Relaxed surfaces of Ti2GaN (P63/mmc)

Miller indices refer to the conventional cell with roughly a = 3.0 Å, c = 13.2 Å. A slab's termination, or an adsorbate's site, needn't be the most stable one. Unless it was free, the lattice is the bulk crystal's, which may come from another functional.

A (10-10) slab (8 Ga, 8 N and 16 Ti atoms), relaxed in PBEsol:
32
Lattice="2.9785 0 0 0 13.1833 0 0 0 25.8777" pbc="T T F"
Ga 1.489 3.296 7.538
Ti 0 1.139 8.361
Ti 0 5.453 8.361
N 1.489 6.654 9.003
N 1.489 13.121 9.003
Ti 0 7.693 9.935
Ti 0 12.082 9.935
Ga 0 3.296 9.986
Ga 1.489 9.887 10.747
Ti 1.489 1.15 10.805
Ti 1.489 5.441 10.805
N 0 6.6 11.651
N 0 13.175 11.651
Ga 1.489 3.296 12.549
Ti 1.489 7.727 12.521
Ti 1.489 12.048 12.521
Ga 0 9.887 13.328
Ti 0 1.135 13.356
Ti 0 5.456 13.356
N 1.489 0.008 14.227
N 1.489 6.584 14.227
Ga 0 3.296 15.131
Ti 0 7.742 15.072
Ti 0 12.033 15.072
Ti 1.489 1.101 15.943
Ti 1.489 5.49 15.943
Ga 1.489 9.887 15.892
N 0 0.062 16.875
N 0 6.529 16.875
Ti 1.489 7.73 17.516
Ti 1.489 12.045 17.516
Ga 0 9.887 18.34

A (20-21) slab (16 Ga, 16 N and 32 Ti atoms), relaxed in PBEsol with the first 28 atoms held:
64
Lattice="2.9785 0 0 1.4893 26.4925 0 0 0 26.6844" pbc="T T F"
Ti 1.489 18.128 11.201
Ga 1.489 2.694 11.419
N 2.979 12.618 11.526
Ga 1.489 22.543 11.633
Ti 1.489 7.109 11.851
Ti 2.979 0.464 12.065
N 2.979 19.179 12.168
Ti 1.489 11.4 12.271
Ti 2.979 4.756 12.484
Ga 1.489 15.815 12.702
N 2.979 25.739 12.809
Ga 2.979 9.171 12.916
Ti 1.489 20.229 13.134
Ti 2.979 13.585 13.348
N 1.489 5.807 13.451
Ti 1.489 24.521 13.554
Ti 2.979 17.877 13.768
Ga 2.979 2.443 13.986
N 1.489 12.367 14.093
Ga 2.979 22.291 14.2
Ti 2.979 6.857 14.418
Ti 1.489 0.213 14.632
N 1.489 18.928 14.735
Ti 2.979 11.149 14.838
Ti 1.489 4.505 15.052
Ga 2.979 15.564 15.27
N 1.489 25.488 15.377
Ga 1.489 8.92 15.484
Ti 2.979 5.253 7.601
Ga 1.489 16.308 7.745
N 1.489 6.397 8.248
Ti 2.979 14.077 8.359
Ti 2.979 18.38 8.775
Ga 2.979 2.823 8.881
N 1.489 12.82 8.88
Ti 2.979 7.335 9.281
N 1.489 19.513 9.533
Ti 1.489 0.674 9.623
Ti 2.979 11.696 9.706
Ti 1.489 4.995 9.911
Ga 2.979 16.067 10.177
N 1.489 25.916 10.161
Ga 1.489 9.434 10.315
Ti 2.979 20.451 10.567
Ti 1.489 13.847 10.795
N 2.979 6.067 10.889
Ti 2.979 24.8 10.992
Ti 2.979 19.988 15.689
Ti 1.489 13.306 15.909
N 2.979 5.504 16.065
Ti 2.979 24.259 16.113
Ti 1.489 17.658 16.332
Ga 1.489 2.168 16.497
N 2.979 12.186 16.744
Ga 1.489 22.041 16.724
Ti 1.489 6.594 16.852
Ti 1.489 26.398 17.191
Ti 1.489 10.93 17.273
N 2.979 18.6 17.363
Ga 2.979 8.683 17.886
N 2.979 25.286 18.035
Ti 1.489 19.732 18.122
Ti 1.489 24.026 18.549
Ga 2.979 21.796 19.16

A (10-11) slab (10 Ga, 10 N and 20 Ti atoms), relaxed in PBEsol with the first 17 atoms held:
40
Lattice="2.9785 0 0 1.4893 13.4333 0 0 0 28.2091" pbc="T T F"
Ti 2.979 11.159 11.561
Ga 1.489 8.878 11.991
N 2.979 5.478 12.202
Ga 1.489 2.079 12.413
Ti 1.489 13.231 12.843
Ti 1.489 6.432 13.265
N 2.979 11.947 13.468
Ti 2.979 4.03 13.671
Ti 1.489 10.664 14.093
Ga 2.979 8.383 14.523
N 1.489 4.983 14.733
Ga 2.979 1.583 14.944
Ti 2.979 12.736 15.374
Ti 2.979 5.936 15.796
N 1.489 11.452 15.999
Ti 1.489 3.534 16.202
Ti 2.979 10.169 16.624
Ga 1.489 3.005 7.496
Ti 2.979 0.743 7.918
N 2.979 12.872 8.313
Ti 2.979 4.945 8.729
Ti 1.489 11.691 9.045
Ga 2.979 9.371 9.524
N 1.489 5.971 9.601
Ga 2.979 2.549 9.93
Ti 1.489 0.284 10.32
Ti 2.979 6.877 10.668
N 1.489 12.434 10.943
Ti 1.489 4.499 11.158
Ga 1.489 7.874 17.048
N 2.979 4.482 17.259
Ga 1.489 1.078 17.499
Ti 1.489 12.202 17.902
Ti 1.489 5.452 18.337
N 2.979 11.01 18.62
Ti 2.979 3.064 18.736
Ti 1.489 9.709 19.032
Ga 2.979 7.506 19.576
N 1.489 3.893 19.855
Ti 2.979 4.967 20.617

A (10-12) slab (10 Ga, 10 N and 20 Ti atoms), relaxed in PBEsol:
40
Lattice="2.9785 0 0 0 14.1568 0 0 0 26.7404" pbc="T T F"
Ti 0 4.296 7.522
Ga 0 1.663 8.155
Ti 1.489 13.575 8.312
N 1.489 5.192 8.461
N 0 12.226 8.482
Ga 0 8.584 9.026
Ti 1.489 10.936 8.988
Ti 1.489 3.458 9.732
Ti 0 5.894 9.673
Ga 1.489 0.879 10.6
Ti 0 12.712 10.605
N 0 4.253 10.944
N 1.489 11.339 10.985
Ga 1.489 7.635 11.282
Ti 0 9.977 11.387
Ti 0 2.576 12.167
Ti 1.489 5.009 12.151
Ti 1.489 11.789 12.995
Ga 0 14.1 12.989
N 1.489 3.318 13.37
N 0 10.397 13.37
Ti 1.489 9.005 13.745
Ga 0 6.693 13.751
Ti 1.489 1.628 14.589
Ti 0 4.061 14.573
Ti 0 10.816 15.354
Ga 1.489 13.159 15.459
N 0 2.384 15.796
N 1.489 9.455 15.755
Ga 1.489 5.758 16.141
Ti 0 8.081 16.136
Ti 1.489 3.178 17.008
Ti 0 0.743 17.067
Ga 0 12.21 17.714
Ti 1.489 9.858 17.752
N 1.489 1.444 18.28
N 0 8.567 18.258
Ti 1.489 7.218 18.428
Ga 0 4.974 18.585
Ti 0 2.341 19.218
